Relaxed crystal structures

FeCrO3 (R3c), relaxed in HSE06:
{"group": "R3c", "cell": {"a": 5.008, "c": 13.558}, "sites": [["Fe", "6a", 0, 0, 0.353], ["Cr", "6a", 0, 0, 0.1483], ["O", "18b", 0.3001, -0.0079, 0.2437]]}

Fe3CrO6 (Pc), relaxed in HSE06:
{"group": "Pc", "cell": {"a": 7.369, "b": 5.018, "c": 5.397, "beta": 95.67}, "sites": [["Cr", "2a", 0.849, 0.7498, 0.302], ["Fe", "2a", 0.3535, 0.2504, 0.7843], ["Fe", "2a", 0.6454, 0.7517, 0.7091], ["Fe", "2a", 0.1427, 0.2479, 0.2076], ["O", "2a", 0.7551, 0.0531, 0.4973], ["O", "2a", 0.2523, 0.5564, -0.0057], ["O", "2a", 0.6008, 0.6003, 0.338], ["O", "2a", 0.0951, 0.0995, 0.8451], ["O", "2a", 0.9025, 0.5916, 0.6418], ["O", "2a", 0.404, 0.0967, 0.1502]]}

CaCrO2 (P4/mmm), relaxed in HSE06:
{"group": "P4/mmm", "cell": {"a": 3.916, "c": 3.168}, "sites": [["Ca", "1a", 0, 0, 0], ["Cr", "1d", 0.5, 0.5, 0.5], ["O", "2e", 0, 0.5, 0.5]]}

MgCr3O4 (P-43n), relaxed in HSE06:
{"group": "P-43n", "cell": {"a": 5.566}, "sites": [["Mg", "2a", 0, 0, 0], ["Cr", "6d", 0.25, 0, 0.5], ["O", "8e", 0.2087, 0.2087, 0.2087]]}

Cr2ThO4 (I41/a), relaxed in HSE06:
{"group": "I4_1/a", "origin": 2, "cell": {"a": 5.873, "c": 10.036}, "sites": [["Th", "4b", 0, 0.25, 0.625], ["Cr", "8c", 0, 0, 0], ["O", "16f", 0.3026, 0.0961, 0.0722]]}

Ca2CrO3 (Immm), relaxed in HSE06:
{"group": "Immm", "cell": {"a": 3.255, "b": 3.818, "c": 12.365}, "sites": [["Ca", "4i", 0, 0, 0.3472], ["Cr", "2a", 0, 0, 0], ["O", "2d", 0.5, 0, 0.5], ["O", "4i", 0, 0, 0.1617]]}

Cr6ThO8 (Cmmm), relaxed in HSE06:
{"group": "Cmmm", "cell": {"a": 5.747, "b": 10.85, "c": 6.011}, "sites": [["Th", "2a", 0, 0, 0], ["Cr", "4h", 0.2476, 0, 0.5], ["Cr", "8n", 0, 0.2604, 0.2643], ["O", "16r", 0.2334, 0.1243, 0.2543]]}

Fe3CrO6 (R-3), relaxed in HSE06:
{"group": "R-3", "cell": {"a": 5.02, "c": 27.325}, "sites": [["Cr", "6c", 0, 0, 0.3273], ["Fe", "6c", 0, 0, 0.0709], ["Fe", "6c", 0, 0, 0.1777], ["Fe", "6c", 0, 0, 0.4283], ["O", "18f", 0.6949, 0.0008, 0.1247], ["O", "18f", 0.3029, -0.0047, 0.3738]]}

Fe3CrO6 (R32), relaxed in HSE06:
{"group": "R32", "cell": {"a": 5.019, "c": 27.332}, "sites": [["Cr", "6c", 0, 0, 0.0491], ["Fe", "6c", 0, 0, 0.1966], ["Fe", "6c", 0, 0, 0.3009], ["Fe", "6c", 0, 0, 0.4465], ["O", "9d", 0.6986, 0, 0], ["O", "18f", 0.3098, 0.0045, 0.2507], ["O", "9e", 0.6946, 0, 0.5]]}
